Relaxed point defects in Ti5VRh6 (Immm)

Each is one defect in a periodic cell, named by the atoms that it adds and removes. Nearby atoms may have rearranged, and its site needn't be the most stable one. Unless it was free, the lattice is the bulk crystal's, which may come from another functional.

One Rh vacancy (Rh47Ti40V8), relaxed in LDA:
95
Lattice="-8.1707 6.8057 0 16.3413 0 0 0 0 -11.9487" pbc="T T T"
Ti -2.046 3.403 -10.288
Ti 2.046 3.403 -10.288
Ti 6.141 3.407 -10.275
Ti 10.201 3.407 -10.275
Rh 0 1.564 -9.964
Rh 4.111 1.571 -9.972
Rh 12.231 1.571 -9.972
Rh -4.081 5.228 -9.954
Rh 0 5.218 -9.956
Rh 4.081 5.228 -9.954
Rh 8.171 1.576 -9.948
Rh 8.171 5.268 -9.935
Ti -6.121 6.801 -9.728
Ti -2.035 6.792 -9.712
Ti 2.035 6.792 -9.712
Ti 6.121 6.801 -9.728
Ti -4.083 3.409 -8.176
Ti 0 3.386 -8.202
Ti 4.083 3.409 -8.176
Ti 8.171 3.429 -8.179
Rh -2.071 1.817 -7.989
Rh 2.071 1.817 -7.989
Rh 6.131 1.841 -7.959
Rh 10.21 1.841 -7.959
Rh -2.023 4.935 -7.947
Rh 2.023 4.935 -7.947
Rh 6.124 5.008 -7.945
Rh 10.217 5.008 -7.945
Ti 8.171 0.006 -7.644
Ti -4.053 6.78 -7.623
Ti 4.053 6.78 -7.623
Ti 0 0.196 -7.55
V 2.09 0.022 -5.974
V 14.251 0.022 -5.974
Rh 4.079 1.915 -5.974
Rh 12.263 1.915 -5.974
Rh 8.171 1.952 -5.974
Ti -1.876 3.19 -5.974
Ti 1.876 3.19 -5.974
Ti 6.122 3.439 -5.974
Ti 10.22 3.439 -5.974
Rh -3.995 4.821 -5.974
Rh 3.995 4.821 -5.974
Rh 0 4.854 -5.974
Rh 8.171 4.936 -5.974
V -2.018 6.785 -5.974
V 2.018 6.785 -5.974
Ti 0 0.196 -4.399
Ti 8.171 0.006 -4.305
Ti -4.053 6.78 -4.325
Ti 4.053 6.78 -4.325
Rh -2.071 1.817 -3.96
Rh 2.071 1.817 -3.96
Rh 6.131 1.841 -3.99
Rh 10.21 1.841 -3.99
Rh -2.023 4.935 -4.001
Rh 2.023 4.935 -4.001
Rh 6.124 5.008 -4.004
Rh 10.217 5.008 -4.004
Ti -4.083 3.409 -3.773
Ti 4.083 3.409 -3.773
Ti 8.171 3.429 -3.769
Ti 0 3.386 -3.746
Ti -6.121 6.801 -2.22
Ti -2.035 6.792 -2.237
Ti 2.035 6.792 -2.237
Ti 6.121 6.801 -2.22
Rh 0 1.564 -1.985
Rh 4.111 1.571 -1.977
Rh 8.171 1.576 -2
Rh 12.231 1.571 -1.977
Rh -4.081 5.228 -1.995
Rh 0 5.218 -1.993
Rh 4.081 5.228 -1.995
Rh 8.171 5.268 -2.014
Ti -2.046 3.403 -1.66
Ti 2.046 3.403 -1.66
Ti 6.141 3.407 -1.674
Ti 10.201 3.407 -1.674
Ti 4.103 0.002 0
Ti 8.171 0.001 0
Ti 12.238 0.002 0
Rh 2.048 1.468 0
Rh 6.15 1.478 0
Rh 10.191 1.478 0
Rh 14.293 1.468 0
V 0 3.389 0
V 4.099 3.398 0
V 8.171 3.42 0
V 12.242 3.398 0
Rh -6.12 5.336 0
Rh -2.037 5.328 0
Rh 2.037 5.328 0
Rh 6.12 5.336 0
Ti 8.171 6.792 0
